Relaxed structures from a DFT study of CH3C(CH)CH adsorbed on Al/Sc-terminated Al3Sc(111)

They can include metastable forms and reference structures, such as a clean host or a free molecule. Learned potentials proposed many of the starting structures, and made any amorphous part.

A slab (Al48C4H5Sc16), relaxed in rev-vdW-DF2 with the first 32 atoms held:
73
Lattice="11.5808 0 0 -5.7904 10.0292 0 0 0 25" pbc="T T F"
Sc 0 0 6
Al 2.895 0 6
Sc 5.79 0 6
Al 8.686 0 6
Al -1.448 2.507 6
Al 1.448 2.507 6
Al 4.343 2.507 6
Al 7.238 2.507 6
Sc -2.895 5.015 6
Al 0 5.015 6
Sc 2.895 5.015 6
Al 5.79 5.015 6
Al -4.343 7.522 6
Al -1.448 7.522 6
Al 1.448 7.522 6
Al 4.343 7.522 6
Al 1.448 0.836 8.364
Al 4.343 0.836 8.364
Al 7.238 0.836 8.364
Al 10.133 0.836 8.364
Sc 0 3.343 8.364
Al 2.895 3.343 8.364
Sc 5.79 3.343 8.364
Al 8.686 3.343 8.364
Al -1.448 5.85 8.364
Al 1.448 5.85 8.364
Al 4.343 5.85 8.364
Al 7.238 5.85 8.364
Sc -2.895 8.358 8.364
Al 0 8.358 8.364
Sc 2.895 8.358 8.364
Al 5.79 8.358 8.364
Al -0.012 1.685 10.73
Sc 2.888 1.669 10.72
Sc 8.694 1.671 10.728
Sc 0.001 6.687 10.687
Sc 5.792 6.702 10.733
Al -4.348 9.187 10.725
Al 5.796 1.681 10.751
Al -1.415 4.161 10.752
Al 1.421 4.154 10.804
Al 4.349 4.183 10.752
Al 7.215 4.17 10.782
Al -2.89 6.731 10.759
Al 2.892 6.704 10.8
Al -1.484 9.187 10.801
Al 1.456 9.188 10.793
Al 4.29 9.167 10.777
Sc 11.575 -0.001 13.024
Sc -2.854 5.037 13.035
Sc 5.741 0.07 13.131
Al 4.539 2.623 13.131
Sc 2.929 4.939 13.135
Al 1.395 2.475 13.23
Al 7.334 2.561 13.246
Al -0.008 5.032 13.178
Al 5.879 5.064 13.247
Al -1.425 7.505 13.188
Al -2.949 10.006 13.231
Al -1.39 2.533 13.264
Al 1.464 7.541 13.27
Al 4.325 7.531 13.286
Al -4.292 7.573 13.273
Al 2.889 10.005 13.278
C 4.198 1.004 14.55
C 2.967 3.137 14.553
H 4.799 0.351 15.227
H 2.693 3.98 15.232
C 3.553 2.054 15.272
C 3.662 2.109 16.772
H 4.62 2.578 17.055
H 3.647 1.1 17.209
H 2.853 2.707 17.212

A slab (Al48C4H5Sc16), relaxed in rev-vdW-DF2 with the first 32 atoms held:
73
Lattice="11.5808 0 0 -5.7904 10.0292 0 0 0 25" pbc="T T F"
Sc 0 0 6
Al 2.895 0 6
Sc 5.79 0 6
Al 8.686 0 6
Al -1.448 2.507 6
Al 1.448 2.507 6
Al 4.343 2.507 6
Al 7.238 2.507 6
Sc -2.895 5.015 6
Al 0 5.015 6
Sc 2.895 5.015 6
Al 5.79 5.015 6
Al -4.343 7.522 6
Al -1.448 7.522 6
Al 1.448 7.522 6
Al 4.343 7.522 6
Al 1.448 0.836 8.364
Al 4.343 0.836 8.364
Al 7.238 0.836 8.364
Al 10.133 0.836 8.364
Sc 0 3.343 8.364
Al 2.895 3.343 8.364
Sc 5.79 3.343 8.364
Al 8.686 3.343 8.364
Al -1.448 5.85 8.364
Al 1.448 5.85 8.364
Al 4.343 5.85 8.364
Al 7.238 5.85 8.364
Sc -2.895 8.358 8.364
Al 0 8.358 8.364
Sc 2.895 8.358 8.364
Al 5.79 8.358 8.364
Al 0.009 1.679 10.736
Sc 2.887 1.671 10.742
Al 5.778 1.695 10.742
Sc 8.681 1.673 10.745
Al 1.452 4.17 10.729
Sc 0.003 6.699 10.736
Sc 5.782 6.689 10.71
Al -1.479 9.19 10.738
Al -1.394 4.153 10.836
Al 4.382 4.16 10.762
Al 7.217 4.176 10.767
Al -2.898 6.708 10.78
Al 2.895 6.722 10.752
Al -4.314 9.167 10.763
Al 1.469 9.184 10.763
Al 4.309 9.181 10.757
Sc 2.909 5.021 13.031
Sc -0.032 10.025 13.04
Sc 5.782 10.021 13.035
Sc 8.673 5.016 13.107
Al 1.414 2.524 13.215
Al 7.126 2.527 13.176
Al 0.078 5.01 13.207
Al 5.749 5.007 13.222
Al -1.527 7.538 13.237
Al 1.476 7.549 13.196
Al 7.201 7.555 13.217
Al 2.878 10.007 13.223
Al -1.423 2.465 13.251
Al 4.341 2.524 13.269
Al 4.313 7.537 13.262
Al -2.916 9.989 13.265
C -1.225 5.577 14.652
C 9.189 3.402 14.764
H -0.86 6.401 15.291
H 8.602 2.726 15.405
C -2.045 4.633 15.358
H -3.304 5.881 16.594
C -2.613 5.028 16.703
H 8.421 4.2 17.172
H -1.807 5.349 17.381

A slab (Al48C4H5Sc16), relaxed in rev-vdW-DF2 with the first 32 atoms held:
73
Lattice="11.5808 0 0 -5.7904 10.0292 0 0 0 25" pbc="T T F"
Sc 0 0 6
Al 2.895 0 6
Sc 5.79 0 6
Al 8.686 0 6
Al -1.448 2.507 6
Al 1.448 2.507 6
Al 4.343 2.507 6
Al 7.238 2.507 6
Sc -2.895 5.015 6
Al 0 5.015 6
Sc 2.895 5.015 6
Al 5.79 5.015 6
Al -4.343 7.522 6
Al -1.448 7.522 6
Al 1.448 7.522 6
Al 4.343 7.522 6
Al 1.448 0.836 8.364
Al 4.343 0.836 8.364
Al 7.238 0.836 8.364
Al 10.133 0.836 8.364
Sc 0 3.343 8.364
Al 2.895 3.343 8.364
Sc 5.79 3.343 8.364
Al 8.686 3.343 8.364
Al -1.448 5.85 8.364
Al 1.448 5.85 8.364
Al 4.343 5.85 8.364
Al 7.238 5.85 8.364
Sc -2.895 8.358 8.364
Al 0 8.358 8.364
Sc 2.895 8.358 8.364
Al 5.79 8.358 8.364
Sc 2.882 1.663 10.733
Sc 8.69 1.665 10.728
Sc 0 6.685 10.687
Sc 5.789 6.694 10.72
Al -4.339 9.202 10.724
Al 4.325 9.198 10.73
Al -0.004 1.731 10.776
Al 5.786 1.696 10.782
Al -1.439 4.174 10.793
Al 1.43 4.173 10.8
Al 4.342 4.172 10.752
Al 7.232 4.17 10.752
Al -2.908 6.721 10.8
Al 2.903 6.722 10.804
Al -1.484 9.167 10.76
Al 1.479 9.174 10.752
Sc -0.002 0.006 13.023
Sc 0.001 9.982 13.035
Al 5.788 4.787 13.133
Sc 2.978 5.024 13.135
Sc 8.601 5.023 13.131
Al 4.344 2.405 13.248
Al 7.239 2.398 13.246
Al -1.422 7.511 13.189
Al 1.428 7.521 13.177
Al -4.349 7.581 13.229
Al 4.344 7.585 13.23
Al -1.43 2.526 13.278
Al 1.431 2.518 13.286
Al -0.009 4.992 13.271
Al -2.914 9.96 13.273
Al 2.902 9.967 13.263
C 4.557 5.893 14.55
C 7.019 5.892 14.552
H 3.69 5.711 15.229
H 7.885 5.702 15.23
C 5.788 5.934 15.272
C 5.785 5.835 16.773
H 5.739 4.773 17.072
H 4.908 6.338 17.204
H 6.699 6.264 17.206

A slab (Al48C4H5Sc16), relaxed in rev-vdW-DF2 with the first 32 atoms held:
73
Lattice="11.5808 0 0 -5.7904 10.0292 0 0 0 25" pbc="T T F"
Sc 0 0 6
Al 2.895 0 6
Sc 5.79 0 6
Al 8.686 0 6
Al -1.448 2.507 6
Al 1.448 2.507 6
Al 4.343 2.507 6
Al 7.238 2.507 6
Sc -2.895 5.015 6
Al 0 5.015 6
Sc 2.895 5.015 6
Al 5.79 5.015 6
Al -4.343 7.522 6
Al -1.448 7.522 6
Al 1.448 7.522 6
Al 4.343 7.522 6
Al 1.448 0.836 8.364
Al 4.343 0.836 8.364
Al 7.238 0.836 8.364
Al 10.133 0.836 8.364
Sc 0 3.343 8.364
Al 2.895 3.343 8.364
Sc 5.79 3.343 8.364
Al 8.686 3.343 8.364
Al -1.448 5.85 8.364
Al 1.448 5.85 8.364
Al 4.343 5.85 8.364
Al 7.238 5.85 8.364
Sc -2.895 8.358 8.364
Al 0 8.358 8.364
Sc 2.895 8.358 8.364
Al 5.79 8.358 8.364
Sc 2.897 1.685 10.727
Al 5.791 1.689 10.744
Sc 8.688 1.661 10.719
Al -1.44 4.162 10.739
Al 4.344 4.167 10.733
Sc -0.013 6.683 10.745
Al -4.327 9.204 10.743
Al -1.479 9.19 10.74
Al -0.007 1.719 10.757
Al 7.192 4.146 10.776
Al 1.406 4.166 10.752
Al -2.899 6.74 10.754
Al 2.897 6.711 10.767
Sc 5.806 6.673 10.793
Al 1.468 9.166 10.77
Al 4.319 9.171 10.767
Sc -0.021 0.039 13.042
Sc 2.879 5.011 13.04
Sc -0.02 10.014 13.042
Sc 8.667 5.037 13.062
Al 2.885 0.009 13.19
Al 7.242 2.44 13.187
Al -1.411 2.527 13.208
Al 4.377 2.537 13.204
Al 0.026 4.941 13.185
Al -4.397 7.645 13.216
Al 1.438 2.514 13.257
Al 5.721 5.011 13.282
Al -1.439 7.505 13.27
Al 1.448 7.532 13.281
Al 4.3 7.549 13.264
Al 2.873 10.002 13.276
C -3.175 6.793 14.607
C 7.04 4.725 14.792
C 7.988 5.608 15.33
H -2.706 7.536 15.275
H 6.758 3.892 15.451
H -1.842 5.076 16.475
C -2.91 5.303 16.643
H 8.211 4.444 17.151
H -2.952 6.176 17.313
